Relaxed point defects in GaAs (P63mc)

Each is one defect in a periodic cell, named by the atoms that it adds and removes. Nearby atoms may have rearranged, and its site needn't be the most stable one. Unless it was free, the lattice is the bulk crystal's, which may come from another functional.

One As vacancy (As27Ga28, charge +3), relaxed in r2SCAN:
55
Lattice="-8.0013 -6.9293 0 -10.0016 3.4647 0 0 0 -13.1247" pbc="T T T"
As -13.997 -3.474 -10.689
As -5.952 -3.45 -10.695
As -10.043 -3.449 -10.689
As -11.998 -0.015 -10.682
As -8 -0.007 -10.683
As -3.999 -0.014 -10.691
As -10.003 3.402 -10.69
Ga -7.993 -4.62 -10.357
Ga -12.013 -4.637 -9.891
Ga -13.975 -1.172 -9.888
Ga -2.018 -1.166 -9.888
Ga -9.991 -1.132 -9.882
Ga -6 -1.134 -9.891
Ga -7.974 2.306 -9.889
As -12.038 -4.63 -7.421
As -13.991 -1.183 -7.423
As -9.998 -1.096 -7.415
As -6.011 -1.118 -7.42
As -2.059 -1.122 -7.423
As -7.955 2.307 -7.421
Ga -14.014 -3.469 -6.504
Ga -12.026 0.023 -6.546
Ga -7.995 -0.011 -6.506
Ga -4.014 0.026 -6.494
Ga -10.419 -3.219 -6.383
Ga -5.602 -3.236 -6.391
Ga -10.005 2.984 -6.388
As -8.001 -6.928 -4.056
As -13.982 -3.482 -4.085
As -9.977 -3.476 -4.06
As -6.013 -3.48 -4.061
As -12.001 -0.003 -4.106
As -8.001 0.02 -4.088
As -4.021 -0.015 -4.081
Ga -10.039 -5.813 -3.273
Ga -15.969 -2.352 -3.269
Ga -12.011 -2.313 -3.257
Ga -7.997 -2.278 -3.268
Ga -3.983 -2.33 -3.254
Ga -10.016 1.116 -3.248
Ga -6.008 1.137 -3.25
As -9.996 -5.78 -0.821
As -15.995 -2.317 -0.818
As -12.002 -2.312 -0.809
As -7.992 -2.311 -0.817
As -3.981 -2.308 -0.81
As -9.993 1.131 -0.803
As -5.993 1.15 -0.807
Ga -5.979 -3.455 -0.052
Ga -13.998 -3.465 -0.016
Ga -9.996 -3.457 -0.045
Ga -11.992 0.001 -0.004
Ga -7.98 0.002 -0.009
Ga -3.992 0.013 -0.018
Ga -9.994 3.455 -0.045

One As vacancy (As27Ga28, charge -3), relaxed in r2SCAN:
55
Lattice="-8.0013 -6.9293 0 -10.0016 3.4647 0 0 0 -13.1247" pbc="T T T"
Ga -13.995 -3.406 -13.106
Ga -5.954 -3.449 -13.1
Ga -7.999 -0.01 -13.115
Ga -3.922 0.045 -13.082
Ga -11.929 0.051 -13.087
Ga -17.776 -3.349 -12.537
As -6.145 -3.596 -10.652
As -14.235 -3.475 -10.666
As -10.098 -3.487 -10.685
As -7.962 -0.039 -10.67
As -3.804 -0.078 -10.626
As -11.958 0.164 -10.635
Ga -8.652 2.358 -10.184
Ga -8.287 -5.17 -10.114
Ga -12.148 -4.649 -9.932
Ga -10.018 -1.17 -9.915
Ga -5.935 -1.235 -9.879
Ga -14.009 -1.12 -9.913
Ga -1.358 -0.792 -9.789
As -8.034 -4.643 -7.486
As -8.081 2.35 -7.525
As -12.049 -4.602 -7.421
As -10.016 -1.155 -7.404
As -14.011 -1.128 -7.409
As -6.012 -1.135 -7.392
As -1.988 -1.123 -7.352
Ga -14.078 -3.479 -6.624
Ga -10 -3.499 -6.598
Ga -6.058 -3.482 -6.613
Ga -12.009 0.013 -6.568
Ga -4.003 0.008 -6.56
Ga -8.035 0.057 -6.61
Ga -8.004 -6.913 -6.497
As -17.975 -3.46 -4.064
As -14 -3.464 -4.144
As -9.998 -3.479 -4.121
As -5.987 -3.461 -4.142
As -11.976 0.012 -4.099
As -7.987 0.015 -4.124
As -3.973 0.015 -4.089
Ga -15.977 -2.306 -3.266
Ga -12.004 -2.318 -3.285
Ga -7.997 -2.324 -3.297
Ga -3.993 -2.319 -3.269
Ga -5.984 1.148 -3.256
Ga -9.968 -5.79 -3.191
Ga -9.975 1.146 -3.202
As -15.971 -2.28 -0.833
As -11.983 -2.279 -0.821
As -7.983 -2.322 -0.834
As -3.965 -2.283 -0.805
As -5.964 1.169 -0.787
As -9.864 -5.813 -0.724
As -9.952 1.264 -0.743
Ga -10.008 -3.472 0

One As vacancy (As27Ga28, charge +1), loosely relaxed in r2SCAN:
55
Lattice="-8.0013 -6.9293 0 -10.0016 3.4647 0 0 0 -13.1247" pbc="T T T"
Ga -7.997 0.017 -13.122
As -13.989 -3.485 -10.68
As -10.042 -3.469 -10.658
As -5.967 -3.475 -10.671
As -12.003 -0.025 -10.666
As -8.008 -0.012 -10.667
As -4.02 -0.042 -10.679
As -10.004 3.369 -10.668
Ga -7.998 -4.662 -10.207
Ga -12.018 -4.667 -9.852
Ga -13.981 -1.185 -9.846
Ga -6.022 -1.159 -9.834
Ga -2.038 -1.176 -9.826
Ga -9.996 -1.143 -9.826
Ga -7.957 2.3 -9.818
As -12.004 -4.699 -7.393
As -10.009 -1.21 -7.369
As -6.07 -1.227 -7.375
As -14.022 -1.129 -7.389
As -1.942 -1.047 -7.386
As -8.008 2.417 -7.376
Ga -7.972 -6.39 -6.668
Ga -8.039 0.056 -6.555
Ga -13.967 -3.457 -6.543
Ga -10.046 -3.536 -6.491
Ga -6.03 -3.545 -6.513
Ga -4.01 -0.09 -6.534
Ga -11.992 0.082 -6.542
As -7.993 -6.892 -4.175
As -13.994 -3.47 -4.094
As -9.969 -3.494 -4.064
As -6.016 -3.488 -4.077
As -11.989 0.002 -4.105
As -7.998 0.009 -4.106
As -3.997 -0.016 -4.091
Ga -9.98 -5.824 -3.26
Ga -16.022 -2.348 -3.262
Ga -12.005 -2.322 -3.296
Ga -7.994 -2.307 -3.266
Ga -3.993 -2.333 -3.287
Ga -5.999 1.135 -3.28
Ga -9.996 1.176 -3.321
As -9.999 -5.796 -0.798
As -15.99 -2.334 -0.803
As -11.983 -2.321 -0.821
As -7.994 -2.308 -0.803
As -3.996 -2.335 -0.818
As -9.999 1.148 -0.839
As -5.992 1.141 -0.817
Ga -13.979 -3.473 -0.007
Ga -9.985 -3.473 -0.013
Ga -5.995 -3.477 -0.024
Ga -11.985 -0.002 -0.003
Ga -4.001 -0.016 -0.006
Ga -9.991 3.456 -0.008

One As vacancy (As27Ga28, charge -1), relaxed in r2SCAN:
55
Lattice="-8.0013 -6.9293 0 -10.0016 3.4647 0 0 0 -13.1247" pbc="T T T"
Ga -14.028 -3.397 -13.089
Ga -11.962 0.082 -13.113
Ga -8.007 0.067 -13.089
Ga -3.966 0.054 -13.087
Ga -8.008 -6.513 -12.696
As -10.102 -3.548 -10.72
As -6.008 -3.493 -10.691
As -11.944 -0.066 -10.668
As -14.276 -3.53 -10.641
As -3.734 -0.109 -10.638
As -7.924 -0.024 -10.645
Ga -8.048 -4.972 -10.384
Ga -12.147 -4.698 -9.896
Ga -9.924 -1.253 -9.89
Ga -14.012 -1.201 -9.856
Ga -5.874 -1.18 -9.821
Ga -1.43 -1.224 -9.822
Ga -8.574 2.255 -9.825
As -8.011 -4.733 -7.648
As -12.045 -4.635 -7.413
As -9.98 -1.188 -7.405
As -6.008 -1.168 -7.357
As -1.967 -1.165 -7.374
As -13.982 -1.147 -7.374
As -8.038 2.299 -7.368
Ga -9.974 -3.546 -6.673
Ga -6.062 -3.542 -6.653
Ga -14.031 -3.472 -6.57
Ga -3.999 -0.021 -6.572
Ga -11.961 -0.017 -6.546
Ga -8.029 -0.007 -6.527
Ga -0.005 -0.005 -6.516
As -9.984 -3.467 -4.176
As -6.026 -3.455 -4.162
As -7.994 -6.891 -4.078
As -14.016 -3.456 -4.108
As -11.958 0.028 -4.076
As -3.981 0.014 -4.114
As -8.019 0.031 -4.048
Ga -9.992 -5.76 -3.268
Ga -16.011 -2.285 -3.258
Ga -12.001 -2.317 -3.32
Ga -8.016 -2.312 -3.278
Ga -4.004 -2.321 -3.321
Ga -5.988 1.149 -3.258
Ga -9.997 1.228 -3.137
As -3.968 -2.245 -0.854
As -10.007 -5.699 -0.81
As -8.013 -2.257 -0.811
As -16.008 -2.227 -0.795
As -12.033 -2.235 -0.849
As -5.981 1.196 -0.787
As -9.983 1.39 -0.61
Ga -10.059 -3.384 -0.026
Ga -5.945 -3.368 -0.009

One As vacancy (As27Ga28, charge +2, atomic moments summing to 0.4 μB), relaxed in r2SCAN:
55
Lattice="-8.0013 -6.9293 0 -10.0016 3.4647 0 0 0 -13.1247" pbc="T T T"
As -13.992 -3.474 -10.688
As -5.963 -3.455 -10.677
As -10.042 -3.448 -10.671
As -12.002 -0.015 -10.681
As -8.005 -0.004 -10.68
As -4.009 -0.014 -10.692
As -10.004 3.412 -10.666
Ga -7.999 -4.615 -10.19
Ga -12.013 -4.64 -9.869
Ga -13.98 -1.171 -9.871
Ga -2.025 -1.165 -9.879
Ga -9.997 -1.128 -9.857
Ga -6.005 -1.137 -9.873
Ga -7.97 2.308 -9.872
As -12.001 -4.644 -7.405
As -14.02 -1.149 -7.41
As -10.017 -1.133 -7.397
As -6.029 -1.146 -7.408
As -2.042 -1.123 -7.419
As -7.939 2.325 -7.41
Ga -13.975 -3.45 -6.526
Ga -10.149 -3.381 -6.488
Ga -5.834 -3.359 -6.469
Ga -12.029 0.031 -6.538
Ga -8.021 -0.003 -6.529
Ga -4.017 -0.006 -6.515
Ga -9.99 3.232 -6.476
As -8.001 -6.917 -4.077
As -13.985 -3.475 -4.096
As -9.977 -3.477 -4.085
As -6.016 -3.479 -4.076
As -11.998 0.003 -4.101
As -8 0.007 -4.097
As -4.012 -0.014 -4.09
Ga -10.026 -5.798 -3.272
Ga -15.983 -2.341 -3.27
Ga -12.004 -2.317 -3.281
Ga -8.003 -2.305 -3.266
Ga -3.992 -2.331 -3.267
Ga -10.003 1.133 -3.27
Ga -6.007 1.137 -3.266
As -10 -5.779 -0.813
As -15.992 -2.321 -0.813
As -11.99 -2.314 -0.82
As -7.993 -2.306 -0.811
As -3.994 -2.317 -0.81
As -10 1.149 -0.809
As -5.997 1.152 -0.815
Ga -7.995 -6.922 -0.018
Ga -13.985 -3.462 -0.014
Ga -9.987 -3.459 -0.023
Ga -5.993 -3.465 -0.029
Ga -11.994 0.001 -0.007
Ga -7.991 0.012 -0.005
Ga -3.999 0.007 -0.017

One As vacancy (As27Ga28, charge -2, atomic moments summing to 0.6 μB), relaxed in r2SCAN:
55
Lattice="-8.0013 -6.9293 0 -10.0016 3.4647 0 0 0 -13.1247" pbc="T T T"
Ga -14.02 -3.41 -13.099
Ga -5.95 -3.419 -13.112
Ga -8 0.029 -13.105
Ga -11.951 0.057 -13.104
Ga -3.939 0.052 -13.089
Ga -7.926 -6.679 -12.632
As -14.261 -3.499 -10.651
As -10.1 -3.517 -10.705
As -6.089 -3.539 -10.667
As -7.937 -0.027 -10.659
As -11.948 0.054 -10.653
As -3.751 -0.086 -10.635
Ga -8.165 -5.107 -10.238
Ga -12.144 -4.668 -9.914
Ga -14.019 -1.15 -9.885
Ga -9.968 -1.214 -9.907
Ga -8.588 2.303 -9.947
Ga -5.895 -1.206 -9.85
Ga -1.368 -1.02 -9.838
As -8.021 -4.676 -7.547
As -12.045 -4.611 -7.418
As -9.998 -1.171 -7.408
As -13.999 -1.128 -7.392
As -6.007 -1.146 -7.374
As -1.968 -1.134 -7.38
As -8.055 2.332 -7.427
Ga -14.046 -3.463 -6.594
Ga -9.986 -3.519 -6.626
Ga -6.062 -3.503 -6.62
Ga -11.983 0.007 -6.566
Ga -8.034 0.025 -6.569
Ga -3.996 -0.001 -6.577
Ga -8.008 -6.913 -6.499
As -7.989 -6.909 -4.068
As -14.01 -3.462 -4.124
As -9.993 -3.466 -4.143
As -6.006 -3.457 -4.143
As -11.97 0.021 -4.096
As -8.004 0.021 -4.089
As -3.977 0.01 -4.112
Ga -15.998 -2.298 -3.26
Ga -12.006 -2.316 -3.303
Ga -8.006 -2.317 -3.281
Ga -3.998 -2.319 -3.292
Ga -5.985 1.144 -3.263
Ga -9.987 -5.771 -3.241
Ga -9.99 1.183 -3.177
As -9.94 -5.753 -0.785
As -15.998 -2.263 -0.811
As -12.015 -2.265 -0.834
As -7.997 -2.292 -0.817
As -3.969 -2.265 -0.825
As -5.971 1.178 -0.792
As -9.971 1.31 -0.688
Ga -10.035 -3.432 -0.014

One As vacancy (As27Ga28, charge -4, atomic moments summing to 0.6 μB), relaxed in r2SCAN:
55
Lattice="-8.0013 -6.9293 0 -10.0016 3.4647 0 0 0 -13.1247" pbc="T T T"
Ga -10.006 -3.483 -13.098
Ga -5.953 -3.47 -13.096
Ga -14.01 -3.409 -13.104
Ga -11.939 0.039 -13.081
Ga -8.016 -0.003 -13.096
Ga -3.951 0.053 -13.081
Ga -17.893 -3.409 -12.477
As -14.158 -3.482 -10.668
As -9.97 -3.524 -10.657
As -6.105 -3.542 -10.657
As -7.99 0.05 -10.653
As -3.867 -0.045 -10.632
As -11.964 0.115 -10.633
Ga -8.101 -5.275 -10.099
Ga -8.645 2.548 -10.148
Ga -12.065 -4.607 -9.937
Ga -9.99 -1.178 -9.936
Ga -5.975 -1.178 -9.909
Ga -13.998 -1.124 -9.937
Ga -1.409 -0.818 -9.945
As -8.024 -4.641 -7.465
As -8.062 2.349 -7.493
As -12.037 -4.597 -7.416
As -10.012 -1.152 -7.411
As -14.014 -1.133 -7.417
As -6.016 -1.139 -7.405
As -1.983 -1.123 -7.41
Ga -14.071 -3.479 -6.606
Ga -9.991 -3.492 -6.591
Ga -6.057 -3.484 -6.604
Ga -12.013 0.023 -6.59
Ga -3.994 -0.006 -6.586
Ga -8.029 0.055 -6.604
Ga -8.009 -6.922 -6.505
As -17.995 -3.466 -4.065
As -14.001 -3.466 -4.129
As -9.998 -3.473 -4.114
As -5.987 -3.468 -4.127
As -11.986 0.006 -4.114
As -7.997 0.006 -4.123
As -3.985 0.01 -4.109
Ga -12.002 -2.318 -3.27
Ga -7.995 -2.326 -3.275
Ga -3.992 -2.319 -3.266
Ga -5.996 1.14 -3.261
Ga -9.992 -5.785 -3.196
Ga -15.989 -2.319 -3.239
Ga -9.99 1.134 -3.206
As -16.026 -2.315 -0.799
As -11.989 -2.288 -0.811
As -7.983 -2.324 -0.815
As -3.972 -2.286 -0.804
As -9.97 1.247 -0.758
As -5.987 1.166 -0.798
As -9.898 -5.811 -0.742

One Ga vacancy (As28Ga27, charge -3), relaxed in r2SCAN:
55
Lattice="-8.0013 -6.9293 0 -10.0016 3.4647 0 0 0 -13.1247" pbc="T T T"
Ga -14.012 -3.443 -13.09
Ga -11.994 0.012 -13.092
Ga -7.996 -0.018 -13.088
Ga -3.974 0.019 -13.088
Ga -10.014 -3.442 -12.99
Ga -5.963 -3.44 -12.997
Ga -9.994 3.452 -12.997
As -12 0.005 -10.651
As -7.988 -6.7 -10.589
As -9.793 -3.586 -10.586
As -6.2 -3.586 -10.599
As -14.026 -3.467 -10.646
As -7.989 -0.036 -10.644
As -3.987 0.025 -10.645
Ga -11.925 -4.527 -9.924
Ga -10.013 -1.257 -9.923
Ga -5.955 -1.256 -9.926
Ga -14.083 -1.076 -9.929
Ga -1.899 -1.1 -9.929
Ga -8.099 2.33 -9.924
As -8.014 -4.609 -7.59
As -11.984 -4.596 -7.416
As -10.012 -1.167 -7.413
As -6.005 -1.169 -7.416
As -14.033 -1.128 -7.414
As -1.984 -1.13 -7.418
As -8.031 2.336 -7.414
Ga -8.017 -6.826 -6.581
Ga -14.009 -3.471 -6.616
Ga -9.923 -3.522 -6.576
Ga -6.107 -3.521 -6.585
Ga -12.016 0 -6.61
Ga -8.014 0 -6.615
Ga -4.013 -0.006 -6.615
As -14.005 -3.464 -4.134
As -10.004 -3.462 -4.104
As -5.99 -3.463 -4.111
As -11.997 -0.002 -4.136
As -7.995 -0.013 -4.135
As -3.988 0.006 -4.134
As -9.997 3.459 -4.107
Ga -16.006 -2.322 -3.252
Ga -12.009 -2.323 -3.27
Ga -3.993 -2.319 -3.276
Ga -9.996 1.134 -3.273
Ga -6.002 1.137 -3.281
Ga -9.994 -5.785 -3.248
Ga -8 -2.335 -3.25
As -9.978 -5.76 -0.789
As -16.016 -2.298 -0.792
As -12.004 -2.309 -0.809
As -7.992 -2.337 -0.79
As -3.989 -2.299 -0.816
As -9.989 1.151 -0.811
As -5.997 1.153 -0.808

One Ga vacancy (As28Ga27, charge -2, atomic moments summing to 0.6 μB), relaxed in r2SCAN:
55
Lattice="-8.0013 -6.9293 0 -10.0016 3.4647 0 0 0 -13.1247" pbc="T T T"
Ga -5.989 -3.459 -13.069
Ga -14 -3.447 -13.095
Ga -11.997 0.004 -13.099
Ga -8 -0.013 -13.097
Ga -3.978 0.017 -13.101
Ga -9.997 -3.451 -13.023
Ga -9.99 3.444 -13.003
As -12.035 0.017 -10.652
As -8.02 -0.01 -10.65
As -3.979 -0.003 -10.653
As -7.967 -6.668 -10.598
As -9.766 -3.558 -10.609
As -13.988 -3.484 -10.646
As -6.149 -3.533 -10.645
Ga -11.897 -4.577 -9.881
Ga -10.033 -1.245 -9.898
Ga -6.013 -1.211 -9.873
Ga -14.082 -1.141 -9.867
Ga -1.888 -1.1 -9.898
Ga -8.093 2.337 -9.903
As -8.014 -4.604 -7.622
As -11.978 -4.596 -7.399
As -10.014 -1.166 -7.403
As -6.01 -1.166 -7.391
As -14.037 -1.133 -7.386
As -1.977 -1.128 -7.406
As -8.034 2.338 -7.409
Ga -8.01 -6.808 -6.58
Ga -14.013 -3.477 -6.604
Ga -9.909 -3.516 -6.573
Ga -6.118 -3.522 -6.58
Ga -12.013 0.006 -6.598
Ga -8.021 0.008 -6.605
Ga -4.005 -0.002 -6.605
As -14.002 -3.467 -4.13
As -10.005 -3.465 -4.108
As -5.997 -3.467 -4.114
As -12.003 -0.001 -4.131
As -8.001 -0.009 -4.133
As -3.989 0.002 -4.13
As -9.998 3.459 -4.111
Ga -9.993 -5.786 -3.258
Ga -16.006 -2.326 -3.267
Ga -12.007 -2.323 -3.276
Ga -8.005 -2.333 -3.272
Ga -4.006 -2.323 -3.283
Ga -10.003 1.137 -3.279
Ga -6.004 1.135 -3.288
As -9.973 -5.771 -0.795
As -16.012 -2.319 -0.805
As -11.997 -2.315 -0.81
As -7.998 -2.327 -0.815
As -3.994 -2.306 -0.813
As -9.997 1.148 -0.813
As -5.999 1.152 -0.811

One interstitial As atom (As29Ga28, charge +1), loosely relaxed in r2SCAN:
57
Lattice="-8.0013 -6.9293 0 -10.0016 3.4647 0 0 0 -13.1247" pbc="T T T"
Ga -7.968 -6.9 -13.109
Ga -6.002 -3.46 -13.119
Ga -4.013 0.01 -13.114
As -13.918 -3.434 -10.778
As -8.042 -0.152 -10.762
As -6.027 -3.488 -10.669
As -10.038 -3.445 -10.697
As -12.056 0.004 -10.682
As -4.037 0.004 -10.666
As -0.014 -0.007 -10.541
Ga -7.819 2.158 -10.172
Ga -11.987 -4.615 -9.851
Ga -8.056 -4.524 -9.805
Ga -14.044 -1.159 -9.844
Ga -6.012 -1.178 -9.827
Ga -2.064 -1.164 -9.825
Ga -10.084 -1.143 -9.847
As -16.471 -3.208 -8.141
As -7.18 1.757 -7.746
As -11.88 -4.58 -7.39
As -6.035 -1.208 -7.366
As -14.028 -1.138 -7.382
As -2.141 -1.105 -7.383
As -10.119 -1.008 -7.392
As -8.151 -4.36 -7.338
Ga -8.311 -6.703 -6.553
Ga -13.834 -3.441 -6.555
Ga -6.018 -3.49 -6.538
Ga -10.087 -3.261 -6.494
Ga -8.074 -0.101 -6.496
Ga -4.097 0.041 -6.544
Ga -12.089 0.086 -6.518
As -8.021 -6.914 -4.141
As -14.026 -3.464 -4.118
As -6.02 -3.457 -4.102
As -10.036 -3.435 -4.079
As -12.044 0.032 -4.088
As -8.03 0.01 -4.075
As -4.02 0.014 -4.098
Ga -10.019 -5.775 -3.28
Ga -16.029 -2.31 -3.307
Ga -12.035 -2.294 -3.294
Ga -8.025 -2.324 -3.292
Ga -4.045 -2.302 -3.262
Ga -6.017 1.146 -3.284
Ga -10.039 1.162 -3.284
As -11.985 -2.278 -0.853
As -10.005 -5.776 -0.791
As -15.987 -2.306 -0.832
As -8.001 -2.339 -0.847
As -4.021 -2.299 -0.806
As -10.014 1.17 -0.805
As -6.003 1.157 -0.828
Ga -13.958 -3.438 -0.078
Ga -8.006 -0.027 -0.076
Ga -10.007 -3.443 -0.018
Ga -12.02 0.026 -0.003

One interstitial As atom (As29Ga28, charge +3), relaxed in r2SCAN:
57
Lattice="-8.0013 -6.9293 0 -10.0016 3.4647 0 0 0 -13.1247" pbc="T T T"
As -7.974 -6.897 -10.661
As -5.982 -3.463 -10.656
As -14.012 -3.444 -10.668
As -10.124 -3.405 -10.733
As -7.958 -0.132 -10.722
As -3.978 0.014 -10.686
As -11.884 0.103 -10.744
Ga -8.157 -4.483 -9.93
Ga -9.996 -1.137 -9.855
Ga -13.813 -1.041 -9.939
Ga -7.989 2.132 -9.929
Ga -12.03 -4.633 -9.823
Ga -5.934 -1.147 -9.825
Ga -1.989 -1.084 -9.818
As -16.021 -2.303 -8.745
As -11.991 -4.65 -7.379
As -7.991 -4.625 -7.38
As -14.021 -1.173 -7.412
As -10.038 -1.148 -7.405
As -5.992 -1.12 -7.384
As -2.043 -1.144 -7.376
As -8.003 2.316 -7.378
Ga -13.953 -3.519 -6.496
Ga -10.113 -3.413 -6.494
Ga -6.004 -3.402 -6.496
Ga -8.018 -0.12 -6.513
Ga -4.014 -0.008 -6.492
Ga -0.063 -0.046 -6.482
Ga -11.944 0.059 -6.482
As -14.007 -3.478 -4.081
As -9.994 -3.48 -4.082
As -6.002 -3.471 -4.08
As -12.027 -0.008 -4.066
As -8.005 0 -4.091
As -4.005 -0.006 -4.069
As -0.003 -0.002 -4.072
Ga -10.011 -5.805 -3.264
Ga -16.004 -2.326 -3.292
Ga -12.017 -2.337 -3.285
Ga -8.002 -2.332 -3.277
Ga -4.028 -2.317 -3.255
Ga -10.003 1.144 -3.288
Ga -6.005 1.135 -3.265
As -9.995 -5.78 -0.805
As -15.99 -2.31 -0.837
As -12.004 -2.307 -0.822
As -7.999 -2.325 -0.822
As -4.003 -2.305 -0.797
As -9.984 1.162 -0.824
As -5.989 1.153 -0.804
Ga -10.005 -3.456 -0.058
Ga -11.982 0.023 -0.063
Ga -7.972 -6.904 -0.039
Ga -14.006 -3.452 -0.039
Ga -5.992 -3.475 -0.031
Ga -7.987 -0.009 -0.05
Ga -3.989 0.011 -0.008

One interstitial As atom (As29Ga28, charge -1), loosely relaxed in r2SCAN:
57
Lattice="-8.0013 -6.9293 0 -10.0016 3.4647 0 0 0 -13.1247" pbc="T T T"
Ga -6.032 -3.453 -13.088
Ga -10.039 -3.416 -13.123
Ga -12.054 0.046 -13.114
Ga -8.054 0.035 -13.105
Ga -4.06 0.039 -13.105
As -8.224 -6.812 -10.865
As -14.076 -3.441 -10.732
As -10.085 -3.412 -10.685
As -12.083 0.034 -10.669
As -4.115 0.04 -10.654
As -8.097 0.063 -10.665
As -6.056 -3.438 -10.641
Ga -8.23 2.467 -10.059
Ga -8.085 -4.563 -9.856
Ga -10.072 -1.096 -9.859
Ga -2.095 -1.097 -9.89
Ga -12.071 -4.569 -9.824
Ga -14.059 -1.163 -9.822
Ga -6.102 -1.094 -9.786
As -16.272 -3.417 -7.904
As -6.854 1.577 -7.647
As -11.676 -4.61 -7.393
As -8.027 -4.492 -7.383
As -13.879 -1.281 -7.354
As -2.08 -1.136 -7.425
As -10.003 -0.998 -7.391
As -5.948 -1.342 -7.345
Ga -8.219 -6.835 -6.569
Ga -5.887 -3.646 -6.597
Ga -9.898 -3.266 -6.556
Ga -12.024 0.049 -6.572
Ga -4.036 0.005 -6.604
Ga -13.695 -3.625 -6.482
Ga -7.936 -0.132 -6.464
As -8.044 -6.907 -4.131
As -14.005 -3.463 -4.073
As -6.016 -3.464 -4.131
As -10.015 -3.41 -4.119
As -12.033 0.035 -4.118
As -4.043 0.008 -4.146
As -8.03 -0.003 -4.049
Ga -10.07 -5.748 -3.356
Ga -16.031 -2.301 -3.309
Ga -12.021 -2.283 -3.281
Ga -8.014 -2.327 -3.254
Ga -4.04 -2.307 -3.284
Ga -6.025 1.146 -3.266
Ga -10.048 1.16 -3.288
As -10.116 -5.711 -0.905
As -16.054 -2.291 -0.844
As -12.032 -2.263 -0.831
As -8.025 -2.291 -0.799
As -4.055 -2.28 -0.815
As -10.059 1.182 -0.831
As -6.056 1.172 -0.811
Ga -8.125 -6.854 -0.134
Ga -14.026 -3.424 -0.03

One interstitial As atom (As29Ga28, charge -3), loosely relaxed in r2SCAN:
57
Lattice="-8.0013 -6.9293 0 -10.0016 3.4647 0 0 0 -13.1247" pbc="T T T"
Ga -7.999 -6.912 -13.094
Ga -14.018 -3.458 -13.089
Ga -5.99 -3.468 -13.078
Ga -10.032 -3.441 -13.111
As -7.979 -6.887 -10.656
As -10.009 -3.461 -10.67
As -11.963 0.031 -10.684
As -7.98 -0.013 -10.683
As -3.996 0.005 -10.712
As -14.045 -3.453 -10.649
As -5.971 -3.504 -10.633
Ga -12.04 -4.601 -9.891
Ga -5.972 -1.181 -9.885
Ga -1.966 -1.096 -9.881
Ga -9.979 -1.141 -9.82
Ga -13.905 -1.136 -9.701
Ga -8.02 2.289 -9.669
Ga -8.003 -4.569 -9.65
As -16.107 -2.312 -7.904
As -12.361 -4.672 -7.45
As -5.769 -1.408 -7.442
As -9.94 -1.149 -7.351
As -1.899 -0.837 -7.423
As -8.415 -4.085 -7.273
As -13.366 -1.069 -7.305
As -8.206 1.748 -7.275
Ga -5.608 -3.741 -6.7
Ga -14.401 -3.602 -6.688
Ga -8.028 -6.458 -6.629
Ga -10.546 -3.39 -6.618
Ga -7.769 -0.469 -6.599
Ga -4.005 0.008 -6.615
Ga -11.646 0.374 -6.621
As -8.006 -6.88 -4.175
As -14.061 -3.489 -4.193
As -5.97 -3.52 -4.211
As -11.954 0.049 -4.156
As -10.102 -3.461 -4.148
As -7.961 -0.096 -4.144
As -4.004 -0.011 -4.145
Ga -8.014 -2.407 -3.354
Ga -9.953 1.154 -3.357
Ga -10.021 -5.779 -3.315
Ga -16.009 -2.332 -3.288
Ga -12.072 -2.298 -3.326
Ga -4.004 -2.347 -3.332
Ga -6.015 1.128 -3.325
As -8.002 -2.351 -0.852
As -9.961 1.171 -0.861
As -10.003 -5.765 -0.84
As -16.008 -2.31 -0.825
As -12.035 -2.287 -0.838
As -4.001 -2.316 -0.847
As -6.002 1.153 -0.846
Ga -11.969 0.041 -0.006
Ga -7.986 -0.028 -0.005
Ga -3.995 0.008 -0.026

One interstitial As atom (As29Ga28, charge +2, atomic moments summing to 0.6 μB), loosely relaxed in r2SCAN:
57
Lattice="-8.0013 -6.9293 0 -10.0016 3.4647 0 0 0 -13.1247" pbc="T T T"
As -5.989 -3.372 -10.756
As -7.979 -6.877 -10.659
As -14.021 -3.43 -10.671
As -10.094 -3.394 -10.718
As -7.979 -0.041 -10.703
As -3.978 0.041 -10.685
As -11.923 0.092 -10.721
Ga -8.08 -4.459 -9.968
Ga -13.912 -1.03 -9.966
Ga -9.995 -1.115 -9.862
Ga -5.959 -1.102 -9.86
Ga -7.996 2.221 -9.853
Ga -12.027 -4.595 -9.846
Ga -1.989 -1.078 -9.834
As -16.053 -2.161 -8.626
As -12.003 -4.682 -7.397
As -13.996 -1.209 -7.391
As -10.027 -1.172 -7.405
As -6.004 -1.176 -7.401
As -2.036 -1.16 -7.383
As -8.024 -4.645 -7.344
As -8.003 2.205 -7.344
Ga -13.981 -3.574 -6.508
Ga -10.151 -3.421 -6.503
Ga -6.002 -3.434 -6.482
Ga -8.002 -0.119 -6.499
Ga -11.928 0.04 -6.504
Ga -4.029 -0.044 -6.525
Ga -10.033 3.368 -6.494
As -13.999 -3.508 -4.083
As -9.998 -3.503 -4.089
As -5.999 -3.491 -4.063
As -12.009 -0.032 -4.083
As -7.995 -0.039 -4.076
As -4.002 -0.026 -4.096
As -9.999 3.434 -4.075
Ga -10.007 -5.83 -3.271
Ga -15.995 -2.355 -3.284
Ga -12.015 -2.355 -3.277
Ga -8.013 -2.345 -3.276
Ga -4.003 -2.332 -3.276
Ga -9.99 1.116 -3.277
Ga -5.999 1.108 -3.258
As -9.991 -5.77 -0.81
As -15.984 -2.288 -0.831
As -11.999 -2.3 -0.817
As -8.009 -2.301 -0.831
As -3.978 -2.291 -0.828
As -9.981 1.173 -0.816
As -5.985 1.16 -0.803
Ga -5.989 -3.418 -0.078
Ga -7.968 -6.892 -0.024
Ga -14.003 -3.444 -0.021
Ga -9.998 -3.449 -0.041
Ga -11.976 0.029 -0.041
Ga -7.985 0.011 -0.028
Ga -3.983 0.018 -0.006
